Relaxed structures from a DFT study of the C vacancy at the Si core of the Lomer edge dislocation in SiC (F-43m)

They can include metastable forms and reference structures, such as a clean host or a free molecule. Learned potentials proposed many of the starting structures, and made any amorphous part.

The defect in the dipole's cell (C279Si280, charge +2), relaxed in r2SCAN:
559
Lattice="15.3561 -15.482 -1.5404 15.3562 15.482 1.5401 0 0 12.3218" pbc="T T T"
Si 15.328 -13.824 0.003
C 13.932 -12.656 -0.001
C 17.005 -12.739 -0.005
Si 15.753 -9.399 -0.001
Si 18.838 -9.441 -0.003
Si 12.739 -9.319 0
Si 9.731 -9.21 0
C 14.28 -8.266 -0.001
C 17.321 -8.31 -0.001
C 20.436 -8.349 0
C 8.188 -8.197 0
C 11.27 -8.205 0
Si 6.643 -5.169 0
Si 9.711 -5.153 0
Si 12.726 -5.068 0
Si 15.729 -4.989 0
Si 18.819 -4.945 0
Si 21.964 -4.874 0
Si 25.116 -4.877 0
C 8.166 -4.158 0
C 5.169 -4.062 0
C 11.181 -4.048 0
C 14.156 -3.905 0
C 17.211 -3.86 0
C 20.337 -3.789 0
C 26.744 -3.793 0
C 23.541 -3.691 0
Si 9.298 -1.01 0
Si 3.973 -0.908 0
Si 6.866 -0.872 0
Si 12.198 -0.683 0
Si 1.084 -0.633 0
Si 15.251 -0.586 0
Si 18.356 -0.517 0
Si 28.723 -0.527 0
Si 21.552 -0.365 0
Si 25.535 -0.367 0
C 15.074 -14.909 1.54
Si 14.079 -11.565 1.54
Si 17.134 -11.638 1.538
C 18.778 -10.575 1.53
C 15.676 -10.496 1.537
C 12.682 -10.375 1.54
Si 8.186 -7.187 1.54
Si 11.267 -7.184 1.539
Si 14.285 -7.195 1.539
Si 17.327 -7.193 1.539
Si 20.435 -7.195 1.541
Si 23.543 -7.197 1.542
C 6.638 -6.177 1.54
C 9.725 -6.168 1.537
C 12.772 -6.115 1.539
C 15.787 -6.084 1.539
C 18.866 -6.074 1.54
C 21.988 -6.032 1.541
Si 8.154 -3.138 1.52
Si 5.238 -3.039 1.546
Si 11.104 -3.004 1.533
Si 14.037 -2.823 1.541
Si 17.095 -2.759 1.54
Si 20.255 -2.665 1.54
Si 26.822 -2.67 1.541
Si 23.539 -2.535 1.54
C 6.72 -1.988 1.529
C 9.57 -2.018 1.526
C 12.431 -1.755 1.541
C 15.458 -1.67 1.54
C 18.557 -1.612 1.54
C 28.523 -1.617 1.541
C 21.771 -1.481 1.54
C 25.315 -1.481 1.54
Si 3.083 1.581 1.548
Si 13.336 1.597 1.542
Si 16.422 1.66 1.541
Si 19.442 1.756 1.54
Si 27.656 1.756 1.541
Si 22.259 2.084 1.54
Si 24.837 2.084 1.541
C 4.85 2.616 1.509
C 11.598 2.663 1.542
C 14.764 2.757 1.54
C 17.817 2.828 1.54
C 20.704 3.045 1.54
C 26.394 3.046 1.54
C 23.549 3.321 1.54
Si 6.629 5.968 1.543
Si 9.756 5.959 1.542
Si 12.904 6.039 1.541
Si 15.984 6.08 1.54
Si 18.995 6.156 1.54
Si 22.004 6.269 1.54
C 8.191 7.118 1.541
C 11.299 7.129 1.54
C 14.416 7.173 1.54
C 17.455 7.213 1.54
C 20.462 7.271 1.54
Si 18.988 10.393 1.54
Si 12.899 10.525 1.54
Si 15.98 10.469 1.54
C 14.507 11.61 1.54
C 17.549 11.551 1.54
C 3.878 -1.823 1.576
Si 10.17 1.44 1.551
C 8.203 2.441 1.552
Si 6.404 1.56 1.677
Si 15.315 -13.822 3.082
C 13.921 -12.653 3.081
C 16.977 -12.728 3.08
Si 15.75 -9.399 3.079
Si 18.835 -9.442 3.079
Si 12.737 -9.319 3.08
Si 9.73 -9.21 3.08
C 14.278 -8.266 3.079
C 17.319 -8.31 3.077
C 20.433 -8.349 3.08
C 8.188 -8.196 3.08
C 11.269 -8.204 3.079
Si 6.649 -5.166 3.08
Si 9.713 -5.149 3.072
Si 12.728 -5.067 3.077
Si 15.731 -4.99 3.08
Si 18.819 -4.946 3.08
Si 21.964 -4.874 3.081
Si 25.117 -4.876 3.081
C 5.176 -4.064 3.084
C 8.169 -4.149 3.064
C 11.184 -4.046 3.073
C 14.16 -3.906 3.08
C 17.212 -3.861 3.08
C 20.338 -3.79 3.081
C 26.746 -3.793 3.081
C 23.542 -3.691 3.081
Si 7.047 -1.037 3.097
Si 9.338 -1.031 3.087
Si 4.167 -0.689 3.083
Si 12.205 -0.678 3.084
Si 1.118 -0.593 3.084
Si 15.254 -0.585 3.082
Si 18.358 -0.517 3.081
Si 28.729 -0.52 3.081
Si 21.552 -0.364 3.081
Si 25.536 -0.366 3.081
C 5.924 0.391 3.065
C 10.478 0.383 3.084
C 2.809 0.509 3.08
C 13.577 0.516 3.081
C 16.665 0.575 3.081
C 19.763 0.671 3.081
C 27.331 0.672 3.08
C 22.728 1.067 3.081
C 24.365 1.067 3.081
Si 8.201 3.622 3.109
Si 4.935 3.769 3.092
Si 11.476 3.766 3.085
Si 14.612 3.849 3.081
Si 17.661 3.914 3.081
Si 20.612 4.096 3.081
Si 26.482 4.098 3.081
Si 23.547 4.285 3.081
C 6.607 4.796 3.083
C 9.784 4.793 3.083
C 12.972 4.922 3.081
C 16.068 4.99 3.081
C 19.056 5.105 3.081
C 22.016 5.267 3.081
C 25.078 5.268 3.08
Si 11.293 8.28 3.082
Si 14.4 8.28 3.082
Si 17.441 8.276 3.082
Si 20.459 8.287 3.081
C 9.741 9.449 3.081
C 12.86 9.402 3.081
C 15.937 9.388 3.083
C 18.952 9.357 3.082
Si 17.638 12.601 3.097
Si 14.612 12.705 3.084
C 16.253 13.791 3.086
C 15.071 -14.909 4.621
Si 14.074 -11.564 4.621
Si 17.125 -11.632 4.621
C 18.765 -10.562 4.621
C 15.668 -10.491 4.621
C 12.679 -10.373 4.621
Si 8.189 -7.185 4.62
Si 11.268 -7.181 4.618
Si 14.286 -7.196 4.619
Si 17.328 -7.195 4.621
Si 20.434 -7.195 4.621
Si 23.544 -7.196 4.621
C 6.643 -6.175 4.62
C 9.727 -6.164 4.615
C 12.774 -6.114 4.618
C 15.789 -6.086 4.62
C 18.867 -6.074 4.621
C 21.988 -6.032 4.621
Si 8.186 -3.17 4.62
Si 5.252 -3.023 4.624
Si 11.125 -3.015 4.621
Si 14.044 -2.824 4.621
Si 17.098 -2.759 4.621
Si 20.257 -2.665 4.621
Si 26.828 -2.668 4.621
Si 23.541 -2.535 4.621
C 6.766 -2.043 4.624
C 9.603 -2.044 4.62
C 3.934 -1.762 4.62
C 12.445 -1.758 4.621
C 15.465 -1.671 4.621
C 18.56 -1.612 4.621
C 28.53 -1.615 4.621
C 21.773 -1.481 4.621
C 25.317 -1.481 4.621
Si 10.155 1.44 4.625
Si 6.26 1.463 4.638
Si 3.051 1.596 4.624
Si 13.335 1.597 4.622
Si 16.422 1.66 4.621
Si 19.442 1.756 4.621
Si 27.651 1.757 4.621
Si 22.258 2.084 4.621
Si 24.835 2.084 4.621
C 8.185 2.422 4.623
C 4.793 2.656 4.62
C 11.598 2.66 4.622
C 14.765 2.757 4.621
C 17.818 2.828 4.621
C 20.704 3.046 4.621
C 26.39 3.047 4.621
C 23.547 3.321 4.621
Si 6.624 5.965 4.626
Si 9.756 5.959 4.626
Si 12.904 6.039 4.622
Si 15.985 6.08 4.622
Si 18.996 6.157 4.621
Si 22.005 6.27 4.621
C 8.189 7.118 4.622
C 11.299 7.13 4.622
C 14.416 7.173 4.622
C 17.455 7.213 4.622
C 20.462 7.271 4.621
Si 18.993 10.395 4.624
Si 12.902 10.527 4.622
Si 15.984 10.472 4.628
C 17.553 11.55 4.635
C 14.51 11.612 4.624
Si 15.315 -13.822 6.16
C 13.921 -12.653 6.161
C 16.977 -12.728 6.162
Si 15.749 -9.398 6.163
Si 18.835 -9.442 6.162
Si 12.736 -9.316 6.161
Si 9.731 -9.208 6.161
C 14.278 -8.264 6.162
C 17.319 -8.31 6.164
C 20.434 -8.349 6.161
C 8.19 -8.194 6.161
C 11.268 -8.2 6.161
Si 6.651 -5.165 6.161
Si 9.724 -5.158 6.161
Si 12.735 -5.071 6.161
Si 15.734 -4.991 6.161
Si 18.821 -4.946 6.161
Si 21.965 -4.874 6.161
Si 25.119 -4.875 6.161
C 8.184 -4.169 6.161
C 5.178 -4.062 6.161
C 11.195 -4.055 6.161
C 14.164 -3.907 6.161
C 17.215 -3.861 6.161
C 20.339 -3.79 6.161
C 26.748 -3.792 6.161
C 23.544 -3.691 6.161
Si 7.045 -1.038 6.161
Si 9.343 -1.037 6.161
Si 4.179 -0.68 6.161
Si 12.206 -0.679 6.161
Si 1.123 -0.588 6.161
Si 15.256 -0.585 6.161
Si 18.358 -0.517 6.161
Si 28.731 -0.518 6.161
Si 21.553 -0.365 6.161
Si 25.537 -0.365 6.161
C 5.907 0.381 6.161
C 10.479 0.38 6.161
C 2.806 0.512 6.161
C 13.579 0.515 6.161
C 16.667 0.575 6.161
C 19.764 0.671 6.161
C 27.33 0.672 6.161
C 22.728 1.067 6.161
C 24.365 1.067 6.161
Si 8.191 3.598 6.161
Si 4.913 3.773 6.161
Si 11.473 3.766 6.161
Si 14.612 3.849 6.161
Si 17.661 3.914 6.161
Si 20.612 4.096 6.161
Si 26.48 4.099 6.161
Si 23.547 4.285 6.161
C 6.599 4.793 6.161
C 9.779 4.789 6.161
C 12.972 4.921 6.161
C 16.069 4.99 6.161
C 19.057 5.105 6.161
C 22.016 5.268 6.161
C 25.077 5.269 6.161
Si 11.294 8.281 6.162
Si 14.402 8.281 6.163
Si 17.444 8.277 6.162
Si 20.462 8.289 6.161
C 9.743 9.449 6.161
C 12.863 9.403 6.162
C 15.94 9.389 6.165
C 18.955 9.357 6.163
Si 17.685 12.649 6.164
Si 14.629 12.716 6.162
C 16.269 13.806 6.161
C 15.074 -14.909 7.702
Si 14.078 -11.565 7.701
Si 17.133 -11.638 7.704
C 18.778 -10.574 7.712
C 15.675 -10.495 7.704
C 12.682 -10.374 7.702
Si 8.189 -7.185 7.702
Si 11.268 -7.181 7.705
Si 14.286 -7.195 7.703
Si 17.328 -7.193 7.703
Si 20.436 -7.195 7.701
Si 23.544 -7.196 7.7
C 6.643 -6.175 7.702
C 9.727 -6.164 7.708
C 12.774 -6.113 7.705
C 15.788 -6.084 7.702
C 18.867 -6.074 7.702
C 21.988 -6.032 7.701
Si 8.186 -3.17 7.702
Si 5.252 -3.023 7.698
Si 11.125 -3.015 7.701
Si 14.044 -2.823 7.701
Si 17.098 -2.759 7.701
Si 20.257 -2.665 7.701
Si 26.828 -2.668 7.701
Si 23.542 -2.535 7.701
C 6.766 -2.043 7.698
C 9.603 -2.044 7.702
C 3.934 -1.762 7.703
C 12.445 -1.758 7.701
C 15.465 -1.671 7.701
C 18.56 -1.612 7.701
C 28.53 -1.615 7.701
C 21.773 -1.481 7.701
C 25.317 -1.481 7.701
Si 10.155 1.44 7.697
Si 6.26 1.463 7.684
Si 3.051 1.596 7.699
Si 13.335 1.597 7.7
Si 16.423 1.66 7.701
Si 19.443 1.755 7.701
Si 27.651 1.757 7.701
Si 22.258 2.084 7.701
Si 24.835 2.084 7.701
C 8.185 2.422 7.699
C 4.793 2.656 7.702
C 11.598 2.66 7.7
C 14.765 2.757 7.701
C 17.818 2.828 7.701
C 20.704 3.046 7.701
C 26.39 3.047 7.701
C 23.547 3.321 7.701
Si 6.625 5.965 7.696
Si 9.756 5.959 7.697
Si 12.904 6.038 7.701
Si 15.985 6.08 7.701
Si 18.997 6.157 7.701
Si 22.006 6.271 7.701
C 8.189 7.118 7.7
C 11.299 7.13 7.701
C 14.416 7.171 7.701
C 17.456 7.212 7.701
C 20.464 7.272 7.701
Si 18.997 10.401 7.701
Si 12.907 10.53 7.701
Si 15.995 10.484 7.701
C 14.517 11.617 7.701
C 17.569 11.569 7.701
Si 15.328 -13.824 9.238
C 13.931 -12.655 9.242
C 17.005 -12.739 9.246
Si 15.753 -9.399 9.243
Si 18.838 -9.44 9.244
Si 12.739 -9.319 9.242
Si 9.731 -9.21 9.242
C 14.28 -8.266 9.243
C 17.321 -8.31 9.243
C 20.437 -8.349 9.241
C 8.189 -8.196 9.242
C 11.27 -8.204 9.243
Si 6.649 -5.166 9.243
Si 12.728 -5.067 9.246
Si 15.731 -4.989 9.242
Si 18.82 -4.945 9.242
Si 21.965 -4.874 9.241
Si 25.118 -4.876 9.241
C 5.176 -4.064 9.238
C 11.184 -4.045 9.249
C 14.159 -3.905 9.242
C 17.213 -3.86 9.242
C 20.338 -3.79 9.241
C 26.746 -3.793 9.241
C 23.542 -3.691 9.241
Si 7.047 -1.037 9.225
Si 9.338 -1.031 9.235
Si 4.167 -0.689 9.24
Si 12.205 -0.678 9.238
Si 1.118 -0.593 9.239
Si 15.254 -0.585 9.241
Si 18.358 -0.517 9.241
Si 28.729 -0.52 9.241
Si 21.552 -0.364 9.241
Si 25.536 -0.366 9.241
C 10.478 0.383 9.239
C 2.809 0.509 9.243
C 13.577 0.516 9.241
C 16.666 0.575 9.242
C 19.763 0.671 9.242
C 27.331 0.672 9.242
C 22.729 1.067 9.242
C 24.365 1.067 9.241
Si 8.201 3.622 9.213
Si 4.935 3.769 9.231
Si 11.476 3.766 9.238
Si 14.612 3.848 9.241
Si 17.661 3.914 9.241
Si 20.613 4.096 9.241
Si 26.482 4.099 9.241
Si 23.548 4.285 9.241
C 6.607 4.796 9.239
C 9.784 4.793 9.239
C 12.972 4.921 9.241
C 16.069 4.99 9.241
C 19.057 5.105 9.241
C 22.017 5.267 9.241
C 25.078 5.269 9.241
Si 11.294 8.281 9.241
Si 14.402 8.281 9.239
Si 17.444 8.277 9.24
Si 20.462 8.289 9.241
C 9.743 9.449 9.241
C 12.862 9.403 9.241
C 15.94 9.388 9.237
C 18.955 9.357 9.239
Si 17.685 12.649 9.239
Si 14.629 12.716 9.241
C 16.269 13.806 9.241
Si 9.713 -5.149 9.251
C 8.169 -4.149 9.258
C 5.924 0.391 9.257
Si 6.404 1.56 10.645
C 3.878 -1.823 10.747
C 15.085 -14.907 10.782
Si 14.083 -11.565 10.782
Si 17.142 -11.637 10.782
C 18.784 -10.572 10.782
C 15.68 -10.497 10.782
C 12.685 -10.376 10.782
Si 8.187 -7.188 10.782
Si 11.268 -7.184 10.783
Si 14.286 -7.195 10.782
Si 17.327 -7.192 10.782
Si 20.436 -7.195 10.782
Si 23.544 -7.196 10.782
C 6.638 -6.178 10.782
C 9.726 -6.168 10.785
C 12.773 -6.114 10.783
C 15.787 -6.083 10.782
C 18.867 -6.074 10.782
C 21.988 -6.032 10.782
Si 8.154 -3.138 10.802
Si 5.238 -3.039 10.776
Si 11.104 -3.004 10.789
Si 14.037 -2.823 10.781
Si 17.095 -2.759 10.782
Si 20.255 -2.665 10.782
Si 26.822 -2.67 10.781
Si 23.539 -2.535 10.782
C 6.72 -1.988 10.793
C 9.57 -2.018 10.796
C 12.431 -1.754 10.782
C 15.458 -1.67 10.782
C 18.557 -1.612 10.782
C 28.523 -1.617 10.781
C 21.771 -1.481 10.782
C 25.315 -1.481 10.782
Si 10.17 1.44 10.771
Si 3.083 1.581 10.775
Si 13.336 1.597 10.78
Si 16.422 1.66 10.781
Si 19.443 1.755 10.782
Si 27.656 1.757 10.781
Si 22.259 2.084 10.782
Si 24.838 2.084 10.781
C 8.203 2.441 10.77
C 4.85 2.616 10.813
C 11.598 2.663 10.78
C 14.764 2.757 10.782
C 17.818 2.827 10.782
C 20.705 3.045 10.782
C 26.394 3.046 10.782
C 23.549 3.321 10.782
Si 6.629 5.968 10.779
Si 9.756 5.959 10.78
Si 12.904 6.039 10.781
Si 15.985 6.08 10.781
Si 18.996 6.157 10.781
Si 22.005 6.27 10.782
C 8.191 7.118 10.781
C 11.299 7.129 10.781
C 14.416 7.172 10.781
C 17.455 7.213 10.781
C 20.463 7.271 10.781
Si 18.993 10.395 10.778
Si 12.902 10.527 10.78
Si 15.984 10.472 10.775
C 17.553 11.55 10.768
C 14.51 11.612 10.779
C 10.442 0.395 12.322
C 2.877 0.509 12.322
C 13.566 0.518 12.322
C 16.662 0.575 12.322
C 19.762 0.671 12.322
C 27.335 0.673 12.322
C 22.729 1.067 12.322
C 24.366 1.067 12.322
Si 8.197 3.624 12.322
Si 4.945 3.776 12.322
Si 11.475 3.766 12.322
Si 14.612 3.849 12.322
Si 17.661 3.914 12.322
Si 20.612 4.096 12.322
Si 26.484 4.098 12.322
Si 23.548 4.285 12.322
C 6.611 4.8 12.322
C 9.781 4.788 12.322
C 12.971 4.921 12.322
C 16.068 4.99 12.322
C 19.056 5.105 12.322
C 22.016 5.266 12.322
C 25.079 5.267 12.322
Si 11.293 8.28 12.322
Si 14.4 8.28 12.321
Si 17.441 8.276 12.321
Si 20.459 8.287 12.322
C 9.742 9.448 12.322
C 12.86 9.402 12.321
C 15.937 9.388 12.319
C 18.952 9.357 12.321
Si 17.638 12.601 12.305
Si 14.612 12.705 12.319
C 16.253 13.791 12.316
